Relaxed structures: Pnnm InS(010) on Cmc21 Sr2Nb2O7(010)

4 cells of InS(010) on 3 of Sr2Nb2O7(010), with [001] along [100]; the film is strained by +0.2% and −4.5% in the plane and +2.0% along its normal. The learned potential PET-MAD placed the film on the substrate, for up to three pairs of terminations. DFT then relaxed up to 6 Å on each side of the interface, with the rest of the substrate held and the rest of the film rigid, and the same atoms of each slab alone.

The interface (40 In, 24 Nb, 84 O, 40 S and 24 Sr atoms), relaxed in r2SCAN+rVV10:
212
Lattice="3.9609 0 0 0 17.1396 0 0 0 67.2" pbc="T T F"
O 0.002 1.044 7.392
O 0.002 6.757 7.392
O 0.002 12.47 7.392
O 0.003 3.892 7.77
O 0.003 9.605 7.77
O 0.003 15.318 7.77
Sr 1.982 2.408 8.081
Sr 1.982 8.121 8.081
Sr 1.982 13.835 8.081
Nb 0.004 5.456 8.664
Nb 0.004 11.169 8.664
Nb 0.004 16.883 8.664
O 1.982 5.666 9.046
O 1.982 11.379 9.046
O 1.982 17.092 9.046
O 0.002 1.749 10.073
O 0.002 7.462 10.073
O 0.002 13.175 10.073
O 0.002 4.607 10.617
O 0.002 10.32 10.617
O 0.002 16.033 10.617
Nb 0.012 2.877 11.528
Nb 0.012 8.59 11.528
Nb 0.012 14.303 11.528
Sr 1.985 0.021 11.68
Sr 1.985 5.734 11.68
Sr 1.985 11.448 11.68
O 1.982 2.993 11.762
O 1.982 8.706 11.762
O 1.982 14.419 11.762
O 0 1.424 12.869
O 0 7.137 12.869
O 0 12.85 12.869
O 0 4.28 13.285
O 0 9.994 13.285
O 0 15.707 13.285
O 1.98 0.142 14.38
O 1.98 5.855 14.38
O 1.98 11.568 14.38
Sr 1.98 2.875 14.454
Sr 1.98 8.588 14.454
Sr 1.98 14.301 14.454
Nb 0 0.006 14.631
Nb 0 5.72 14.631
Nb 0 11.433 14.631
O 0 1.74 15.549
O 0 7.453 15.549
O 0 13.166 15.549
O 0 4.557 16.052
O 0 10.271 16.052
O 0 15.984 16.052
O 1.98 2.883 17.104
O 1.98 8.596 17.104
O 1.98 14.309 17.104
Nb 0 2.689 17.407
Nb 0 8.402 17.407
Nb 0 14.116 17.407
O 0 1.18 18.418
O 0 6.893 18.418
O 0 12.606 18.418
Sr 1.98 5.352 18.574
Sr 1.98 11.065 18.574
Sr 1.98 16.778 18.574
O 0 3.9 18.82
O 0 9.613 18.82
O 0 15.326 18.82
O 1.98 1.043 20.661
O 1.98 6.756 20.661
O 1.98 12.469 20.661
Sr 0 2.495 20.906
Sr 0 8.209 20.906
Sr 0 13.922 20.906
O 1.98 4.036 21.062
O 1.98 9.749 21.062
O 1.98 15.463 21.062
Nb 1.98 5.546 22.074
Nb 1.98 11.259 22.074
Nb 1.98 16.972 22.074
O 0 0.026 22.376
O 0 5.739 22.376
O 0 11.452 22.376
O 1.98 1.701 23.429
O 1.98 7.414 23.429
O 1.98 13.127 23.429
O 1.98 4.597 23.931
O 1.98 10.31 23.931
O 1.98 16.023 23.931
Nb 1.98 2.863 24.849
Nb 1.98 8.576 24.849
Nb 1.98 14.289 24.849
Sr 0 0.018 25.026
Sr 0 5.731 25.026
Sr 0 11.445 25.026
O 0 2.998 25.1
O 0 8.712 25.1
O 0 14.425 25.1
O 1.98 1.424 26.195
O 1.98 7.137 26.195
O 1.98 12.85 26.195
O 1.98 4.28 26.611
O 1.98 9.994 26.611
O 1.98 15.707 26.611
O 0 0.157 27.708
O 0.001 5.852 27.723
O 0 11.535 27.72
Sr 0.001 2.861 27.788
Sr 0.001 8.61 27.771
Sr 0 14.33 27.802
Nb 1.982 5.741 27.935
Nb 1.981 0.023 27.954
Nb 1.982 11.449 27.959
O 1.982 7.482 28.827
O 1.981 1.765 28.873
O 1.98 13.157 28.851
O 1.982 15.976 29.344
O 1.981 4.622 29.409
O 1.982 10.331 29.445
O 0.001 2.899 30.427
O 0.002 8.599 30.411
O 0 14.205 30.404
Nb 1.981 2.655 30.797
Nb 1.982 8.359 30.754
Nb 1.981 14.062 30.781
Sr 0.002 5.33 31.283
O 1.983 6.748 31.492
Sr 0.002 11.067 31.469
O 1.98 1.062 31.57
Sr 3.96 16.714 31.649
O 1.981 12.528 31.764
O 1.979 15.39 31.993
O 1.983 3.892 32.221
O 1.986 9.464 32.264
S 0.001 1.706 33.947
S 0.006 6.129 34.081
S 3.953 14.782 34.151
In 1.986 4.645 34.443
S 0.01 10.917 34.371
In 1.99 9.353 34.535
In 1.97 13.479 34.828
In 1.98 0.72 35.029
In 1.996 8.004 37.131
In 1.995 3.753 37.171
In 1.999 12.188 37.252
In 1.997 16.424 37.308
S 0.015 2.113 37.582
S 0.015 6.372 37.556
S 0.017 10.588 37.613
S 0.016 14.868 37.599
S 1.996 4.2 39.695
S 1.996 8.485 39.695
S 1.996 12.77 39.695
S 1.996 17.055 39.695
In 0.018 1.517 40.063
In 0.018 5.802 40.063
In 0.018 10.087 40.063
In 0.018 14.371 40.063
In 0.015 2.417 42.688
In 0.015 6.701 42.688
In 0.015 10.986 42.688
In 0.015 15.271 42.688
S 1.998 4.017 43.05
S 1.998 8.302 43.05
S 1.998 12.587 43.05
S 1.998 16.872 43.05
S 0.017 1.879 45.159
S 0.017 6.163 45.159
S 0.017 10.448 45.159
S 0.017 14.733 45.159
In 1.995 0.276 45.519
In 1.995 4.561 45.519
In 1.995 8.845 45.519
In 1.995 13.13 45.519
In 1.999 3.659 48.144
In 1.999 7.944 48.144
In 1.999 12.229 48.144
In 1.999 16.514 48.144
S 0.016 2.058 48.509
S 0.016 6.343 48.509
S 0.016 10.628 48.509
S 0.016 14.913 48.509
S 1.996 4.2 50.612
S 1.996 8.485 50.612
S 1.996 12.77 50.612
S 1.996 17.055 50.612
In 0.018 1.517 50.981
In 0.018 5.802 50.981
In 0.018 10.087 50.981
In 0.018 14.371 50.981
In 0.015 2.417 53.605
In 0.015 6.701 53.605
In 0.015 10.986 53.605
In 0.015 15.271 53.605
S 1.998 4.017 53.968
S 1.998 8.302 53.968
S 1.998 12.587 53.968
S 1.998 16.872 53.968
S 0.016 1.879 56.089
S 0.016 6.164 56.089
S 0.016 10.449 56.089
S 0.016 14.734 56.089
In 1.996 0.281 56.432
In 1.996 4.566 56.432
In 1.996 8.851 56.432
In 1.996 13.136 56.432
In 1.986 3.344 58.925
In 1.986 7.629 58.925
In 1.986 11.914 58.925
In 1.986 16.198 58.925
S 0.007 2.22 59.855
S 0.007 6.505 59.855
S 0.007 10.79 59.855
S 0.007 15.075 59.855

The strained slab of Pnnm InS(010) alone (40 In and 40 S atoms), relaxed in r2SCAN+rVV10:
80
Lattice="3.9609 0 0 0 17.1396 0 0 0 40.32" pbc="T T F"
S 3.381 13.327 6.91
S 0.887 9.732 7.131
S 3.299 6.034 7.159
S 0.851 2.22 7.553
In 1.39 12.332 7.893
In 2.862 8.529 8.094
In 1.302 4.809 8.173
In 2.835 1.259 8.86
In 1.945 12.197 10.68
In 2.074 16.447 10.742
In 2.014 4.146 10.766
In 2.087 8.141 10.757
S 0.021 2.348 11.098
S 3.942 10.533 11.149
S 0.089 14.895 11.058
S 0.059 6.391 11.16
S 2.003 4.217 13.232
S 2.003 8.502 13.232
S 2.003 12.787 13.232
S 2.003 17.072 13.232
In 0.025 1.534 13.6
In 0.025 5.819 13.6
In 0.025 10.104 13.6
In 0.025 14.388 13.6
In 0.021 2.433 16.225
In 0.021 6.718 16.225
In 0.021 11.003 16.225
In 0.021 15.288 16.225
S 2.005 4.034 16.587
S 2.005 8.319 16.587
S 2.005 12.604 16.587
S 2.005 16.889 16.587
S 0.024 1.895 18.696
S 0.024 6.18 18.696
S 0.024 10.465 18.696
S 0.024 14.75 18.696
In 2.002 0.292 19.056
In 2.002 4.577 19.056
In 2.002 8.862 19.056
In 2.002 13.147 19.056
In 2.006 3.676 21.68
In 2.006 7.961 21.68
In 2.006 12.246 21.68
In 2.006 16.531 21.68
S 0.023 2.075 22.046
S 0.023 6.36 22.046
S 0.023 10.645 22.046
S 0.023 14.93 22.046
S 2.003 4.217 24.149
S 2.003 8.502 24.149
S 2.003 12.787 24.149
S 2.003 17.072 24.149
In 0.025 1.534 24.517
In 0.025 5.819 24.517
In 0.025 10.104 24.517
In 0.025 14.388 24.517
In 0.021 2.433 27.142
In 0.021 6.718 27.142
In 0.021 11.003 27.142
In 0.021 15.288 27.142
S 2.005 4.034 27.504
S 2.005 8.319 27.504
S 2.005 12.604 27.504
S 2.005 16.889 27.504
S 0.022 1.896 29.625
S 0.022 6.181 29.625
S 0.022 10.466 29.625
S 0.022 14.751 29.625
In 2.003 0.298 29.969
In 2.003 4.583 29.969
In 2.003 8.868 29.969
In 2.003 13.152 29.969
In 1.992 3.361 32.462
In 1.992 7.646 32.462
In 1.992 11.93 32.462
In 1.992 16.215 32.462
S 0.014 2.237 33.392
S 0.014 6.522 33.392
S 0.014 10.807 33.392
S 0.014 15.092 33.392
